Relaxed crystal structures

MnFeAs (F-43m), relaxed in PBE:
{"group": "F-43m", "cell": {"a": 5.509}, "sites": [["Mn", "4b", 0.5, 0.5, 0.5], ["Fe", "4c", 0.25, 0.25, 0.25], ["As", "4a", 0, 0, 0]]}

MnPdAs (F-43m), relaxed in PBE:
{"group": "F-43m", "cell": {"a": 5.987}, "sites": [["Mn", "4b", 0.5, 0.5, 0.5], ["Pd", "4c", 0.25, 0.25, 0.25], ["As", "4a", 0, 0, 0]]}
